Relaxed crystal structures

Sr3AlSbO7 (I4mm), relaxed in r2SCAN:
{"group": "I4mm", "cell": {"a": 3.881, "c": 20.922}, "sites": [["Sr", "2a", 0, 0, 0], ["Sr", "2a", 0, 0, 0.1633], ["Sr", "2a", 0, 0, 0.3734], ["Al", "2a", 0, 0, 0.5749], ["Sb", "2a", 0, 0, 0.7774], ["O", "2a", 0, 0, 0.4859], ["O", "2a", 0, 0, 0.6859], ["O", "2a", 0, 0, 0.8732], ["O", "4b", 0, 0.5, 0.0837], ["O", "4b", 0, 0.5, 0.2829]]}
